Relaxed point defects in BiGeTe3 (R-3)

Each is one defect in a periodic cell, named by the atoms that it adds and removes. Nearby atoms may have rearranged, and its site needn't be the most stable one. Unless it was free, the lattice is the bulk crystal's, which may come from another functional.

One Bi vacancy (Bi13Ge14Te42), relaxed in r2SCAN+rVV10:
69
Lattice="3.6808 10.6256 -7.227 -7.3616 8.5005 7.227 11.0425 2.1251 7.227" pbc="T T T"
Ge 3.713 10.619 -5.985
Te 2.521 12.746 -5.128
Te 4.859 8.654 -1.972
Te 1.28 10.624 -1.977
Te 8.598 10.661 -1.983
Te 1.272 14.869 -2.005
Te 1.212 6.415 -1.936
Ge 6.969 12.796 -1.681
Ge 0.015 12.752 -1.204
Ge 3.659 6.479 -1.101
Te 3.73 10.862 -0.163
Bi -0.018 16.981 -0.069
Bi 7.325 8.586 -0.028
Bi 10.994 10.649 -0.026
Bi 0.001 4.229 0.059
Bi 0.086 8.504 0.125
Bi 3.704 14.882 0.095
Ge 7.306 12.772 0.785
Ge 0.01 12.741 1.214
Ge 3.66 6.394 1.327
Te 6.012 10.711 1.825
Te 9.702 12.729 1.877
Te 2.527 16.897 1.948
Te 2.496 4.17 2.03
Te -1.216 6.381 2.046
Te 6.161 6.395 2.024
Te 9.788 8.538 2.006
Te 13.509 10.616 2.026
Te 2.491 12.659 2.007
Te -1.2 14.895 2.003
Te 6.207 14.863 1.956
Te -1.161 19.114 1.999
Te -1.253 10.645 2.058
Te 2.349 8.389 2.253
Te 8.599 2.137 5.214
Te 1.23 6.291 5.229
Te 8.635 6.375 5.244
Te -2.441 8.496 5.191
Te 4.937 8.527 5.199
Te 1.232 10.621 5.218
Te -6.121 10.651 5.245
Te 8.641 10.654 5.248
Te 4.931 12.745 5.22
Te 1.222 14.848 5.22
Te 8.597 14.871 5.221
Te 4.935 16.996 5.21
Te 8.59 19.125 5.227
Te 5.001 4.232 5.264
Te -2.459 12.863 5.27
Ge 0.022 8.467 5.994
Ge 7.397 8.514 6.018
Ge 3.687 14.877 6.021
Bi 7.352 4.223 7.238
Bi 3.732 6.331 7.185
Bi -3.651 10.636 7.231
Bi 3.695 10.615 7.211
Bi 7.38 12.743 7.22
Bi 0.004 12.787 7.26
Bi 7.332 16.998 7.254
Ge 0.063 8.472 8.408
Ge 7.369 8.498 8.435
Ge 3.663 14.898 8.437
Te 6.135 6.365 9.24
Te 2.506 8.49 9.229
Te -1.21 10.567 9.245
Te 6.135 10.636 9.234
Te 2.461 12.748 9.243
Te 6.128 14.892 9.248
Ge 3.688 10.641 13.28
